Relaxed structures from a DFT study of interstitial H near the interface of amorphous HfO2 on amorphous SiO2

They can include metastable forms and reference structures, such as a clean host or a free molecule. Learned potentials proposed many of the starting structures, and made any amorphous part.

A periodic cell (HHf40O150Si35, net moment 1 μB), relaxed in r2SCAN:
226
Lattice="11 0 0 0 11 0 0 0 24.3671" pbc="T T T"
O 7.02 3.687 0.066
Si 7.975 2.368 0.182
Hf 8.037 7.34 0.16
Hf 3.334 10.775 0.184
O 1.194 3.267 0.562
O 0.814 8.725 0.608
O 7.003 1.254 0.917
Hf 4.331 7.605 0.892
O 9.291 2.792 1.076
O 1.656 0.269 1.241
Hf 10.583 4.6 1.153
O 6.248 7.994 1.226
O 9.03 8.703 1.407
Hf 10.825 10.423 1.41
O 8.711 5.817 1.497
Hf 7.25 10.072 1.476
O 3.994 0.891 1.848
O 3.45 9.279 1.857
O 8.988 0.135 1.981
Hf 2.239 2.099 2.051
O 0.648 5.855 2.276
O 4.149 3.375 2.515
O 3.442 6.703 2.461
Hf 5.645 1.95 2.691
O 0.141 1.345 2.878
O 5.829 10.789 2.926
O 7.365 3.009 2.97
O 0.188 9.14 3.017
Hf 9.223 1.869 3.103
O 9.809 4.108 3.228
Hf 7.898 4.963 3.223
Hf 1.616 7.627 3.194
O 7.524 9.121 3.302
O 1.489 3.432 3.397
Hf 9.324 8.275 3.41
Hf 3.722 10.447 3.48
O 5.977 5.497 3.634
Hf 4.007 5.089 3.666
O 2.536 0.998 3.897
Hf 0.385 4.973 4.324
O 8.345 6.658 4.34
O 8.161 0.584 4.361
O 10.913 7.09 4.392
O 2.745 8.748 4.444
O 5.348 1.687 4.623
O 2.189 5.967 4.574
Hf 6.661 10.086 4.847
Hf 1.118 1.954 4.984
O 9.998 2.3 5.156
O 4.671 10.167 5.208
O 3.876 3.875 5.309
O 9.267 9.085 5.31
O 7.646 4.411 5.444
O 6.139 8.157 5.445
O 4.472 6.277 5.567
O 0.284 0.139 5.68
Hf 6.537 6.208 5.71
O 1.273 3.859 5.812
O 10.18 5.283 6.024
Hf 9.198 0.315 6.067
Hf 4.11 8.357 6.115
Hf 9.826 7.286 6.208
Hf 4.448 2.194 6.332
O 2.423 1.627 6.601
Hf 9.091 3.594 6.571
Hf 2.75 5.143 6.575
O 7.291 10.629 6.694
O 8.376 1.811 7.143
O 8.05 6.789 7.062
O 0.459 8.018 7.123
Hf 0.819 10.059 7.233
O 2.771 9.705 7.333
O 3.144 7.011 7.439
O 4.882 0.548 7.522
O 5.919 2.875 7.581
O 9.794 10.294 7.759
O 3.422 3.675 7.924
O 5.075 8.73 7.88
O 10.994 3.032 7.99
O 1.253 5.487 8.024
O 5.833 5.758 8.045
Hf 6.765 0.962 8.216
Hf 1.823 2.233 8.487
O 8.79 4.23 8.477
O 0.88 0.451 8.686
Hf 1.667 7.393 8.789
Hf 7.789 6.023 8.944
Hf 4.019 10.324 8.931
Hf 5.109 3.994 9.224
Hf 10.817 4.612 9.223
O 9.787 6.479 9.25
Hf 4.897 7.354 9.321
O 3.323 1.26 9.485
O 8.428 1.107 9.639
O 0.42 8.925 9.576
O 6.09 10.431 9.581
O 3.18 8.471 9.653
Hf 10.082 10.788 9.727
O 6.93 7.584 9.802
O 3.793 5.768 9.905
O 5.96 2.188 10.037
O 6.865 4.618 10.182
O 1.383 3.519 10.258
O 1.069 6.256 10.495
Hf 7.968 2.899 10.565
O 9.052 9.253 10.646
O 9.834 3.689 10.884
Hf 10.404 7.661 10.888
O 3.988 3.622 10.996
Hf 7.045 9.341 10.987
O 10.824 0.887 11.141
O 3.883 10.564 11.246
O 5.116 8.309 11.281
Hf 4.189 1.649 11.372
Hf 2.59 5.049 11.434
Hf 0.268 2.604 11.881
O 8.972 6.626 11.904
Si 4.171 9.285 12.19
O 7.333 10.875 12.161
O 2.365 1.871 12.322
O 7.838 2.424 12.43
O 0.346 7.915 12.57
O 5.417 1.547 12.895
Si 6.983 1.175 13.041
O 1.03 4.343 12.956
O 3.48 5.895 12.987
O 7.257 8.202 12.981
O 2.919 8.677 13.01
Si 8.392 7.049 13.327
O 5.204 9.729 13.397
Si 1.847 1.423 13.828
O 0.32 1.909 13.768
O 1.979 10.852 13.998
Si 0.055 7.617 14.12
Si 6.154 8.663 14.145
O 7.703 5.858 14.169
O 9.645 4.161 14.251
O 9.45 7.797 14.31
Si 0.243 4.568 14.407
Si 4.313 6.033 14.357
O 5.35 7.3 14.404
Si 2.305 9.342 14.371
O 7.418 0.91 14.578
O 5.062 4.605 14.59
O 0.432 6.149 14.636
O 2.795 2.172 14.88
O 0.969 8.653 14.945
Si 8.404 4.755 15.137
O 7.025 9.378 15.307
O 3.397 9.296 15.562
O 7.22 3.802 15.741
O 3.459 6.284 15.733
O 0.702 3.888 15.799
Si 7.637 10.85 15.755
Si 5.601 3.908 15.957
O 4.94 2.454 16.27
O 9.184 10.901 16.267
Si 3.388 2.006 16.371
O 9.138 5.442 16.403
O 0.287 1.442 16.843
O 3.087 0.518 16.894
Si 3.346 9.945 17.041
O 6.801 0.286 17.062
Si 0.882 2.956 17.102
O 5.067 4.827 17.204
Si 4.199 6.212 17.183
O 2.486 2.927 17.359
O 5.319 7.358 17.419
Si 9.993 0.662 17.458
O 4.744 9.834 17.761
Si 8.938 5.726 17.972
O 2.336 9.094 17.972
O 9.132 1.816 18.239
O 7.629 6.577 18.197
Si 6.15 10.383 18.211
O 3.096 6.503 18.334
O 0.146 3.482 18.455
O 10.207 6.549 18.517
Si 6.438 7.535 18.577
O 7.009 9.052 18.553
O 10.375 10.592 18.618
O 8.701 4.35 18.776
Si 2.59 7.892 19.041
Si 9.678 3.111 19.062
O 5.95 0.272 19.525
O 1.218 7.599 19.776
Si 10.674 7.226 19.9
O 5.891 7.12 20.048
Si 9.88 10.203 20.117
O 3.643 8.395 20.185
O 9.866 8.594 20.237
O 8.398 10.759 20.427
Si 7.007 0.519 20.701
O 9.669 2.873 20.678
O 7.197 2.105 20.808
O 10.475 6.159 21.109
Si 4.716 7.561 21.075
O 10.87 10.898 21.198
Si 8.354 2.866 21.635
O 3.926 6.285 21.681
O 7.803 4.335 22.005
O 6.337 10.979 22.062
O 5.408 8.498 22.227
H 3.897 0.227 22.287
O 0.98 1.861 22.604
Si 0.394 0.33 22.657
O 5.186 4.229 22.654
Si 10.652 6.563 22.672
O 1.02 7.491 22.662
O 2.572 4.123 22.758
Si 3.86 5.15 22.855
O 8.54 2.053 23.043
Si 6.144 9.71 23.017
O 1.683 10.269 22.964
Si 6.673 4.633 23.143
O 9.41 7.435 23.152
Si 1.957 2.815 23.503
O 6.755 6.163 23.563
Si 1.578 8.674 23.577
O 10.752 5.306 23.698
O 3.184 8.626 23.834
O 7.518 9.318 23.778
O 10.421 0.04 23.883
O 3.104 1.83 24.101
O 3.909 5.929 24.262
O 5.295 10.219 24.325

A periodic cell (HHf40O150Si35, charge +1), relaxed in r2SCAN:
226
Lattice="11 0 0 0 11 0 0 0 24.3671" pbc="T T T"
Si 8.007 2.521 0.145
Hf 8.061 7.405 0.231
Hf 3.355 10.79 0.227
O 1.209 3.277 0.562
O 0.891 8.786 0.681
O 6.991 1.45 0.875
Hf 4.244 7.548 0.895
O 6.187 7.726 1.012
O 9.319 2.873 1.06
Hf 10.62 4.636 1.166
O 1.698 0.305 1.286
O 9.047 8.714 1.368
O 8.695 5.9 1.524
Hf 7.3 10.254 1.47
Hf 10.868 10.503 1.453
O 8.986 0.225 1.935
O 4.011 0.956 1.864
O 3.552 9.333 1.856
Hf 2.258 2.156 2.083
O 0.646 5.903 2.3
O 4.117 3.436 2.53
O 3.382 6.735 2.5
Hf 5.637 2.036 2.725
O 0.126 1.362 2.855
O 5.884 10.898 2.927
O 7.374 3.071 2.974
O 0.136 9.193 3.042
Hf 9.232 1.949 3.124
O 9.804 4.159 3.231
Hf 1.581 7.679 3.242
O 7.472 9.117 3.193
Hf 7.887 5.022 3.273
O 1.462 3.467 3.412
Hf 9.295 8.298 3.414
Hf 3.749 10.505 3.491
Hf 3.992 5.142 3.712
O 5.962 5.527 3.667
O 2.535 1.043 3.911
O 8.199 0.606 4.335
Hf 0.376 5.014 4.355
O 8.344 6.703 4.375
O 10.887 7.143 4.405
O 2.744 8.824 4.437
O 5.325 1.77 4.64
O 2.162 6.028 4.618
Hf 6.711 10.075 4.836
Hf 1.129 1.993 5.021
O 10.006 2.351 5.155
O 4.726 10.198 5.191
O 3.853 3.921 5.331
O 9.171 9.131 5.283
O 6.153 8.17 5.45
O 7.658 4.456 5.463
O 4.456 6.324 5.589
O 0.282 0.176 5.687
O 1.265 3.902 5.83
Hf 6.523 6.226 5.788
O 10.177 5.344 6.047
Hf 9.198 0.36 6.077
Hf 4.116 8.409 6.132
Hf 9.808 7.339 6.23
Hf 4.447 2.248 6.371
O 2.42 1.668 6.626
Hf 9.11 3.638 6.605
Hf 2.744 5.19 6.611
O 7.287 10.683 6.679
O 8.383 1.855 7.149
O 8.053 6.84 7.096
O 0.456 8.075 7.118
O 2.783 9.751 7.334
Hf 0.831 10.112 7.251
O 4.884 0.59 7.532
O 3.156 7.056 7.468
O 5.926 2.917 7.607
O 9.794 10.328 7.759
O 3.428 3.713 7.946
O 5.087 8.775 7.878
O 10.999 3.082 7.997
O 1.252 5.537 8.035
O 5.856 5.792 8.035
Hf 6.769 1.002 8.229
Hf 1.827 2.274 8.526
O 8.802 4.277 8.492
O 0.872 0.499 8.702
Hf 1.663 7.444 8.803
Hf 7.808 6.066 8.983
Hf 4.034 10.365 8.952
Hf 10.827 4.656 9.245
Hf 5.114 4.029 9.266
O 9.811 6.527 9.252
Hf 4.902 7.39 9.32
O 3.328 1.294 9.509
O 8.429 1.149 9.65
O 0.426 8.972 9.585
O 6.104 10.47 9.589
O 3.187 8.514 9.656
Hf 10.079 10.827 9.742
O 6.934 7.632 9.798
O 3.835 5.793 9.933
O 5.963 2.225 10.063
O 6.872 4.654 10.201
O 1.393 3.559 10.266
O 1.094 6.3 10.506
Hf 7.965 2.924 10.606
O 9.059 9.286 10.662
O 9.835 3.725 10.895
Hf 10.416 7.699 10.906
O 3.988 3.653 11.039
Hf 7.049 9.372 11.007
O 10.821 0.926 11.155
O 5.123 8.326 11.27
O 3.916 10.591 11.259
Hf 4.192 1.674 11.413
Hf 2.616 5.099 11.486
Hf 0.276 2.647 11.884
O 8.977 6.626 11.87
Si 4.184 9.296 12.191
O 7.357 10.891 12.196
O 2.366 1.873 12.347
O 7.843 2.441 12.466
O 0.349 7.895 12.598
O 5.43 1.555 12.924
O 1.079 4.371 12.945
O 7.264 8.175 12.969
O 2.911 8.689 12.967
Si 6.997 1.186 13.084
O 3.511 5.923 13.054
Si 8.395 7.014 13.306
O 5.231 9.712 13.393
Si 1.799 1.37 13.819
O 0.323 2 13.787
O 1.702 10.786 13.828
O 7.719 5.802 14.129
Si 0.052 7.569 14.144
O 9.683 4.132 14.232
Si 6.191 8.662 14.15
O 9.446 7.742 14.312
Si 2.219 9.355 14.292
Si 0.28 4.529 14.407
Si 4.359 6.038 14.425
O 5.395 7.309 14.479
O 7.424 0.918 14.624
O 5.087 4.593 14.619
O 0.448 6.109 14.657
O 2.82 1.903 14.926
O 0.981 8.586 14.972
Si 8.437 4.723 15.115
O 7.097 9.375 15.284
O 3.351 9.482 15.427
O 7.262 3.769 15.731
O 0.767 3.854 15.79
O 3.547 6.283 15.828
Si 7.73 10.827 15.759
Si 5.643 3.843 15.952
O 5 2.371 16.215
O 9.304 10.886 16.188
Si 3.458 1.911 16.407
O 9.186 5.42 16.369
O 0.401 1.396 16.835
Si 3.425 9.906 16.971
O 3.205 0.49 17.119
Si 0.972 2.921 17.087
O 7.001 0.18 17.155
O 5.101 4.703 17.237
O 2.578 2.922 17.32
Si 4.227 6.077 17.296
Si 10.079 0.633 17.412
O 4.918 9.685 17.454
O 5.316 7.181 17.745
Si 9.036 5.704 17.942
O 2.454 8.974 17.861
O 9.211 1.804 18.157
O 7.735 6.561 18.182
Si 6.201 10.248 18.181
O 0.241 3.436 18.448
O 3.046 6.338 18.384
O 10.32 6.516 18.486
O 10.414 10.573 18.603
O 7.002 8.947 18.705
O 8.801 4.33 18.751
Si 6.536 7.404 18.764
Si 9.757 3.073 19.011
Si 2.654 7.804 18.981
O 5.876 0.135 19.491
O 1.285 7.662 19.784
Si 10.751 7.218 19.87
O 3.823 8.32 20.013
Si 9.891 10.169 20.087
O 9.892 8.558 20.201
O 6.269 6.935 20.302
H 3.771 9.245 20.265
O 8.391 10.702 20.371
Si 6.981 0.437 20.623
O 9.699 2.79 20.625
O 7.205 2.02 20.698
O 10.55 6.152 21.088
O 10.853 10.852 21.212
Si 8.353 2.793 21.524
Si 5.573 7.009 21.737
O 7.742 4.272 21.779
O 4.17 6.187 21.788
O 6.344 10.973 22.027
O 5.543 8.503 22.351
O 0.936 1.86 22.601
Si 0.393 0.315 22.655
O 5.164 4.03 22.746
O 2.544 4.089 22.735
Si 10.608 6.579 22.651
O 0.905 7.598 22.695
Si 6.664 4.591 22.932
Si 3.869 5.025 22.918
O 6.566 6.244 22.91
O 8.513 2.113 23.005
O 1.724 10.301 22.978
O 9.249 7.321 23.058
Si 6.208 9.787 23.076
Si 1.938 2.78 23.497
Si 1.579 8.717 23.605
O 10.763 5.363 23.721
O 3.192 8.61 23.825
O 10.446 0.019 23.902
O 7.574 9.435 23.868
O 3.104 1.798 24.049
O 7.215 3.971 24.33
O 3.896 5.813 24.323
O 5.332 10.329 24.339

A periodic cell (HHf40O150Si35, charge +1), relaxed in r2SCAN:
226
Lattice="11 0 0 0 11 0 0 0 24.3671" pbc="T T T"
Hf 3.337 10.732 0.123
Si 7.878 2.436 0.257
O 6.932 3.775 0.277
Hf 8.058 7.364 0.252
O 1.118 3.251 0.597
O 6.893 1.29 0.898
Hf 4.535 7.687 0.886
O 1.371 7.764 0.999
O 9.228 2.806 1.106
Hf 10.516 4.539 1.167
O 1.716 10.953 1.251
O 6.375 8.121 1.381
O 9.108 8.747 1.36
Hf 10.744 10.444 1.426
Hf 7.225 10.12 1.477
O 8.747 5.868 1.573
O 3.96 0.89 1.823
O 3.715 9.258 1.757
O 8.926 0.214 1.877
Hf 2.12 1.937 2.025
O 0.723 5.611 2.302
O 3.692 6.634 2.334
O 4.193 3.4 2.535
O 0.097 1.223 2.577
Hf 5.613 1.956 2.691
O 0.208 9.091 2.886
O 5.831 10.789 2.901
O 7.379 2.969 3.011
Hf 1.633 7.493 3.026
Hf 9.23 1.879 3.126
O 9.825 4.041 3.244
Hf 7.939 4.928 3.326
O 7.636 9.214 3.318
O 1.447 3.22 3.448
Hf 9.367 8.25 3.409
Hf 3.712 10.377 3.445
Hf 4.109 5.088 3.669
O 6.064 5.525 3.679
O 2.465 0.876 3.871
Hf 0.469 4.872 4.312
O 10.964 7.014 4.298
O 2.815 8.656 4.274
O 8.223 0.579 4.353
O 8.393 6.671 4.384
O 2.28 5.871 4.475
O 5.392 1.636 4.636
Hf 6.653 10.129 4.837
Hf 1.232 1.902 5.103
O 10.111 2.247 5.126
O 4.651 10.159 5.178
O 3.986 3.865 5.323
O 9.42 9.06 5.288
O 6.174 8.181 5.414
O 7.724 4.412 5.462
O 4.525 6.283 5.575
O 0.361 0.095 5.738
O 1.383 3.836 5.841
Hf 6.593 6.244 5.753
O 10.261 5.231 6
Hf 9.271 0.254 6.055
Hf 4.126 8.348 6.084
Hf 9.907 7.229 6.165
Hf 4.545 2.2 6.358
O 2.534 1.614 6.644
Hf 9.175 3.552 6.593
Hf 2.835 5.12 6.575
O 7.34 10.607 6.665
O 8.454 1.769 7.118
O 8.136 6.809 7.068
O 0.515 7.957 7.112
O 2.808 9.704 7.308
Hf 0.842 9.994 7.31
O 3.155 7.009 7.397
O 4.959 0.531 7.515
O 6.018 2.863 7.596
O 5.11 8.702 7.848
O 9.81 10.284 7.783
O 3.505 3.668 7.93
O 0.035 3.015 7.97
O 1.328 5.438 8.045
O 5.904 5.767 8.024
Hf 6.837 0.941 8.216
Hf 1.876 2.227 8.521
O 8.839 4.226 8.464
O 0.917 0.457 8.708
Hf 1.727 7.348 8.792
Hf 7.855 6.034 8.945
Hf 4.072 10.312 8.911
Hf 5.171 3.99 9.232
Hf 10.864 4.597 9.227
O 9.852 6.461 9.258
Hf 4.954 7.357 9.324
O 3.379 1.246 9.476
O 0.48 8.913 9.526
O 8.48 1.124 9.637
O 3.233 8.463 9.631
O 6.139 10.411 9.563
Hf 10.11 10.818 9.746
O 6.981 7.586 9.803
O 3.836 5.773 9.887
O 6.008 2.187 10.043
O 6.918 4.633 10.18
O 1.421 3.495 10.263
O 1.118 6.242 10.508
Hf 8.003 2.912 10.571
O 9.107 9.263 10.648
O 9.877 3.685 10.883
Hf 10.462 7.675 10.88
O 4.03 3.622 10.979
Hf 7.093 9.339 10.99
O 10.867 0.883 11.172
O 3.915 10.563 11.245
O 5.154 8.319 11.287
Hf 4.212 1.646 11.378
Hf 2.628 5.043 11.429
Hf 0.298 2.606 11.913
O 9.026 6.647 11.889
O 7.362 10.906 12.12
Si 4.215 9.299 12.205
O 2.406 1.899 12.354
O 7.865 2.451 12.433
O 0.4 7.956 12.557
O 5.441 1.563 12.891
Si 7.008 1.194 13.018
O 1.058 4.345 12.975
O 3.509 5.926 12.952
O 7.298 8.219 12.968
O 2.982 8.704 13.067
Si 8.439 7.07 13.311
O 5.258 9.753 13.399
O 0.349 1.904 13.792
Si 1.889 1.462 13.867
O 7.724 5.882 14.135
Si 0.102 7.656 14.107
Si 6.196 8.67 14.137
O 2.082 10.899 14.053
O 9.657 4.18 14.235
Si 4.318 6.068 14.335
O 9.494 7.825 14.29
Si 0.253 4.599 14.415
O 5.376 7.316 14.389
Si 2.369 9.379 14.425
O 7.443 0.918 14.545
O 5.044 4.637 14.594
O 0.463 6.182 14.616
O 2.781 2.264 14.93
O 1.009 8.691 14.945
Si 8.406 4.776 15.112
O 7.07 9.371 15.302
O 7.206 3.857 15.745
O 3.429 6.347 15.685
O 3.423 9.339 15.66
Si 7.584 10.878 15.745
O 0.666 3.948 15.839
Si 5.586 3.983 15.981
Si 3.339 2.095 16.435
O 4.89 2.563 16.362
O 9.155 5.478 16.362
O 9.081 10.995 16.361
O 6.599 0.312 16.941
O 3.045 0.589 16.922
O 0.188 1.54 16.913
Si 4.162 6.321 17.137
Si 3.294 10.021 17.123
Si 0.805 3.043 17.165
O 5.074 4.966 17.195
O 5.242 7.516 17.345
O 2.409 2.986 17.431
Si 9.906 0.755 17.532
Si 8.881 5.818 17.904
O 7.581 6.71 18.02
O 2.244 9.167 18.021
O 4.614 9.94 17.999
Si 6.083 10.487 18.206
O 3.059 6.587 18.303
O 9.059 1.885 18.378
O 0.043 3.586 18.511
O 10.136 6.634 18.495
Si 6.396 7.645 18.471
O 6.967 9.163 18.529
O 10.312 10.631 18.628
O 8.582 4.466 18.732
Si 2.516 7.938 19.049
Si 9.559 3.25 19.119
O 6.056 0.457 19.465
O 1.156 7.617 19.809
O 5.849 7.162 19.929
Si 10.599 7.266 19.894
Si 9.865 10.242 20.13
O 3.554 8.393 20.245
O 9.795 8.632 20.263
O 8.454 10.91 20.538
Si 7.018 0.618 20.722
O 9.465 3.151 20.757
O 7.065 2.21 20.933
Si 4.709 7.544 21.004
O 10.39 6.154 21.064
O 10.985 10.86 21.133
O 3.976 6.196 21.58
Si 8.166 3.065 21.734
O 6.291 10.928 21.984
H 2.259 9.952 22.073
O 7.474 4.479 22.193
O 5.431 8.415 22.191
Si 0.518 0.348 22.558
O 0.771 1.956 22.622
O 2.118 10.741 22.616
O 2.385 4.102 22.675
Si 10.545 6.41 22.654
Si 3.591 5.186 22.789
O 0.972 7.238 22.781
Si 6.172 9.665 22.945
O 8.433 2.215 23.106
O 4.905 4.324 23.123
O 9.299 7.28 23.14
Si 6.439 4.738 23.435
Si 1.816 2.818 23.518
O 10.601 5.131 23.646
O 3.147 8.66 23.744
O 7.528 9.29 23.742
O 10.716 10.746 23.796
O 3.16 6.219 24.027
O 6.401 6.267 23.955
Si 2.024 7.494 23.951
O 2.94 1.815 24.129
O 5.29 10.145 24.237

A periodic cell (HHf40O150Si35, charge -1), relaxed in r2SCAN:
226
Lattice="11 0 0 0 11 0 0 0 24.3671" pbc="T T T"
O 6.986 3.667 0.014
Si 7.951 2.365 0.162
Hf 7.897 7.328 0.18
Hf 3.259 10.806 0.198
O 1.123 3.381 0.628
O 7.001 1.253 0.915
Hf 4.14 7.626 0.917
O 9.252 2.787 1.073
O 1.924 7.415 1.108
O 6.135 8.075 1.139
Hf 10.788 10.275 1.081
O 1.523 0.255 1.237
Hf 10.472 4.585 1.191
O 9.043 8.687 1.317
Hf 7.247 10.088 1.457
O 8.603 5.844 1.566
O 3.511 9.413 1.841
O 9.07 0.125 1.865
O 3.95 0.935 1.872
Hf 2.186 2.115 2.064
O 0.526 5.761 2.382
O 4.204 3.403 2.502
Hf 5.636 1.956 2.676
O 3.695 6.73 2.669
O 0.241 9.008 2.716
O 5.853 10.79 2.916
O 0.19 1.569 2.974
O 7.368 2.986 2.99
Hf 9.24 1.848 3.071
Hf 1.682 7.54 3.132
O 7.56 9.076 3.23
O 9.78 4.059 3.278
Hf 7.889 4.943 3.31
Hf 9.382 8.245 3.334
O 1.64 3.512 3.464
Hf 3.732 10.476 3.505
Hf 4.007 5.033 3.712
O 5.992 5.425 3.769
O 2.522 1.001 3.915
O 8.193 0.54 4.305
Hf 0.371 4.986 4.348
O 8.387 6.659 4.37
O 10.929 7.125 4.405
O 2.756 8.78 4.424
O 5.307 1.68 4.607
O 2.188 5.942 4.62
Hf 6.702 10.018 4.806
Hf 1.104 1.983 4.968
O 9.977 2.278 5.207
O 9.274 9.108 5.228
O 4.725 10.147 5.215
O 3.879 3.865 5.393
O 6.146 8.117 5.426
O 7.672 4.407 5.519
O 0.278 0.132 5.636
O 4.457 6.267 5.635
Hf 6.509 6.177 5.769
O 1.242 3.845 5.868
Hf 9.193 0.327 6.039
O 10.178 5.304 6.062
Hf 4.095 8.345 6.081
Hf 9.797 7.308 6.166
Hf 4.434 2.156 6.325
O 2.417 1.601 6.614
Hf 9.13 3.582 6.608
Hf 2.729 5.14 6.599
O 7.291 10.621 6.657
O 8.354 1.807 7.146
O 8.051 6.805 7.091
O 0.427 8.03 7.131
Hf 0.818 10.067 7.183
O 2.762 9.689 7.33
O 4.878 0.518 7.526
O 3.12 7.016 7.458
O 5.895 2.848 7.586
O 9.793 10.287 7.73
O 5.063 8.71 7.87
O 10.976 3.028 8.039
O 3.391 3.666 7.972
O 5.831 5.739 8.043
O 1.235 5.492 8.066
Hf 6.76 0.935 8.198
Hf 1.818 2.227 8.477
O 8.784 4.206 8.528
O 0.87 0.436 8.66
Hf 1.641 7.407 8.784
Hf 7.787 6.013 8.95
Hf 4.003 10.304 8.918
Hf 5.1 3.973 9.221
Hf 10.815 4.614 9.267
O 9.769 6.46 9.319
Hf 4.883 7.344 9.312
O 3.304 1.238 9.486
O 8.421 1.084 9.628
O 0.404 8.929 9.604
O 6.083 10.407 9.575
O 3.17 8.462 9.663
Hf 10.088 10.767 9.702
O 6.915 7.56 9.818
O 3.799 5.755 9.917
O 5.953 2.168 10.037
O 6.849 4.605 10.187
O 1.384 3.523 10.286
Hf 7.975 2.894 10.527
O 1.074 6.274 10.53
O 9.039 9.239 10.639
O 9.834 3.677 10.919
Hf 10.408 7.667 10.918
O 3.985 3.608 11.002
Hf 7.037 9.328 10.975
O 10.823 0.879 11.119
O 5.109 8.296 11.29
O 3.872 10.552 11.252
Hf 4.189 1.635 11.355
Hf 2.593 5.042 11.431
Hf 0.273 2.583 11.885
O 9.012 6.619 11.976
Si 4.166 9.276 12.192
O 7.322 10.862 12.155
O 2.37 1.857 12.328
O 7.833 2.419 12.397
O 0.336 7.998 12.599
O 5.408 1.544 12.887
Si 6.976 1.179 13.009
O 1.025 4.336 12.962
O 3.484 5.877 13.001
O 7.261 8.195 12.988
O 2.926 8.665 13.033
Si 8.408 7.071 13.376
O 5.198 9.729 13.399
Si 1.86 1.419 13.834
O 0.33 1.893 13.778
O 2 10.85 14.023
Si 0.054 7.658 14.139
Si 6.153 8.665 14.138
O 7.724 5.895 14.244
O 9.648 4.166 14.294
Si 0.247 4.586 14.403
Si 4.32 6.031 14.364
O 5.348 7.305 14.409
O 9.454 7.847 14.356
Si 2.325 9.339 14.394
O 7.413 0.932 14.549
O 5.09 4.616 14.611
O 0.42 6.171 14.611
O 2.812 2.171 14.883
O 0.992 8.655 14.987
Si 8.429 4.779 15.193
O 7.034 9.389 15.289
O 3.42 9.297 15.584
O 3.465 6.282 15.741
Si 7.645 10.867 15.713
O 7.242 3.83 15.797
O 0.74 3.927 15.796
Si 5.619 3.922 15.983
O 9.196 10.945 16.205
O 4.959 2.465 16.28
Si 3.408 2.012 16.373
O 9.187 5.458 16.451
O 0.307 1.475 16.804
O 3.109 0.526 16.906
O 6.81 0.295 17.021
Si 0.908 2.981 17.088
Si 3.362 9.952 17.059
O 5.068 4.836 17.227
Si 4.207 6.223 17.19
Si 10.01 0.689 17.401
O 2.509 2.939 17.357
O 5.329 7.37 17.412
O 4.76 9.841 17.784
Si 8.96 5.753 18.017
O 2.34 9.107 17.986
O 9.166 1.835 18.216
O 7.612 6.552 18.207
Si 6.186 10.388 18.179
O 3.111 6.523 18.344
O 0.176 3.495 18.448
O 7.054 9.057 18.503
O 10.387 10.578 18.519
O 10.188 6.623 18.58
Si 6.449 7.552 18.57
O 8.743 4.369 18.811
Si 9.712 3.118 19.063
Si 2.602 7.907 19.058
O 6.032 0.29 19.48
O 1.254 7.586 19.826
O 5.898 7.187 20.048
Si 10.696 7.273 19.968
Si 9.977 10.283 20.065
O 3.648 8.446 20.186
O 9.972 8.689 20.294
O 8.504 10.835 20.411
Si 7.077 0.539 20.664
O 9.707 2.863 20.675
O 7.235 2.128 20.767
O 0.062 0.072 20.991
Si 4.718 7.608 21.082
O 10.459 6.211 21.16
Si 8.383 2.868 21.625
O 3.932 6.321 21.653
O 7.813 4.331 21.972
O 6.392 10.98 21.991
H 2.256 10.081 22.145
O 5.373 8.544 22.238
Si 0.553 0.586 22.443
O 0.89 2.173 22.566
O 5.171 4.226 22.574
O 2.122 10.932 22.588
O 2.553 4.245 22.807
Si 3.885 5.196 22.838
Si 10.534 6.526 22.759
O 8.54 2.043 23.031
O 0.94 7.313 22.996
Si 6.107 9.779 23.001
Si 6.656 4.614 23.087
O 9.283 7.426 23.165
O 6.732 6.141 23.492
O 10.605 0.063 23.606
Si 1.897 2.975 23.57
O 10.486 5.202 23.704
O 2.982 8.82 23.786
O 7.466 9.376 23.787
O 2.971 1.948 24.222
O 4.018 5.953 24.238
Si 1.392 8.329 24.212
O 5.205 10.392 24.198
